Relaxed point defects in LiNaCa2Mn2V4P6O24 (P1)

Each is one defect in a periodic cell, named by the atoms that it adds and removes. Nearby atoms may have rearranged, and its site needn't be the most stable one. Unless it was free, the lattice is the bulk crystal's, which may come from another functional.

One Mn vacancy (Ca6Li3Mn5Na3O72P18V12, net moment 3.9 μB), relaxed in r2SCAN+U:
119
Lattice="-6.411 -6.7089 -6.0567 1.3416 10.5066 -6.0465 11.9129 12.4899 -12.0837" pbc="T T T"
Ca 6.694 15.507 -22.669
O 4.815 14.094 -21.791
O 5.968 12.299 -20.528
O 7.092 16.446 -20.541
O 6.106 9.523 -19.295
V 4.96 11.293 -18.932
O 8.162 14.501 -18.672
O 12.107 21.781 -18.745
O 3.84 8.026 -18.399
O 6.611 12.085 -17.86
O 6.194 15.454 -17.474
V 5.541 8.76 -17.349
P 7.711 15.153 -17.344
O 4.445 10.573 -16.993
O 8.588 16.359 -17.002
O 8.759 11.59 -16.654
Mn 10.805 16.255 -16.69
Mn 2.556 7.584 -16.648
P 7.244 11.395 -16.606
Ca 4.881 13.532 -16.601
O 7.057 9.891 -16.523
O 2.194 9.775 -16.257
O 7.88 14.135 -16.175
O 10.513 18.321 -15.998
P 3.399 10.663 -15.857
V 9.803 13.197 -15.859
O 4.553 7.651 -15.78
O 3.007 12.171 -15.752
P 11.666 19.312 -15.813
O 6.517 12.072 -15.398
Ca -0.116 8.976 -15.058
O 2.168 6.221 -14.864
Ca 8.465 8.91 -14.88
O 10.389 14.948 -14.85
O 4.026 10.243 -14.531
O 5.384 14.605 -14.511
P 5.271 7.426 -14.408
V -1.043 5.025 -14.302
V 7.219 13.589 -14.275
O 6.38 8.427 -14.195
O 0.822 4.018 -13.943
O 9.045 12.639 -13.943
O -0.072 6.751 -13.68
O 1.695 8.35 -13.694
Na 3.778 4.635 -13.605
P 1.458 6.827 -13.626
O 8.12 15.147 -13.607
P 9.645 15.425 -13.583
O 9.699 16.954 -13.533
Li 6.188 10.391 -13.365
O 4.259 7.545 -13.245
O 0.102 1.788 -13.099
O 8.355 10.405 -13.118
V 3.214 9.367 -12.893
P 0.998 3.013 -12.789
P 9.241 11.592 -12.804
O 2.502 2.636 -12.674
O -1.931 3.981 -12.679
O 2.05 11.184 -12.662
O 6.409 12.707 -12.703
O 1.983 6.139 -12.345
Li -0.086 0.067 -11.926
O 4.82 10.162 -11.796
O 4.393 13.551 -11.476
O 0.626 3.658 -11.439
O -3.879 4.91 -11.435
O 8.889 12.249 -11.436
P -2.359 4.589 -11.324
V 3.703 6.821 -11.329
P 5.916 13.26 -11.349
O 2.631 8.675 -10.986
O -1.494 5.8 -10.934
O 6.763 14.469 -10.924
P -2.838 0.791 -10.588
O -1.318 0.959 -10.618
Ca 3.119 11.649 -10.56
O -3.024 -0.72 -10.545
Mn 0.713 5.69 -10.542
O 5.168 7.937 -10.494
P 5.372 9.449 -10.538
O 6.883 9.58 -10.383
O -2.201 3.528 -10.208
O 0.411 7.883 -10.198
O 6.069 12.19 -10.242
V -0.296 2.587 -9.838
P 1.6 8.788 -9.834
V 7.944 11.227 -9.841
O 2.797 5.822 -9.696
O 1.211 10.288 -9.708
O -3.561 1.362 -9.324
O 4.589 10.06 -9.315
Ca 6.998 7.384 -9.205
O 0.436 4.24 -8.822
O 2.259 8.38 -8.498
O 3.469 12.69 -8.458
P -4.785 -3.057 -8.361
P 3.53 5.574 -8.342
V -2.88 3.039 -8.247
O -3.652 -2.046 -8.103
O 4.653 6.59 -8.087
O -1.023 1.983 -7.919
O -1.857 4.717 -7.716
O -0.127 6.375 -7.748
Na 1.989 2.676 -7.571
P -0.341 4.861 -7.626
Mn 4.234 8.695 -7.552
Mn -4.017 0.054 -7.516
O 2.508 5.656 -7.191
O -1.686 -0.23 -6.989
V 1.329 7.439 -6.848
P -0.806 1.02 -6.736
O 0.176 4.198 -6.328
O 2.947 8.238 -5.753
Li -2.002 -1.941 -5.727
O -1.181 1.712 -5.406
V 1.872 4.902 -5.303
O 0.738 6.701 -4.913
O 0.93 3.91 -3.672
Na 0.119 0.842 -1.504
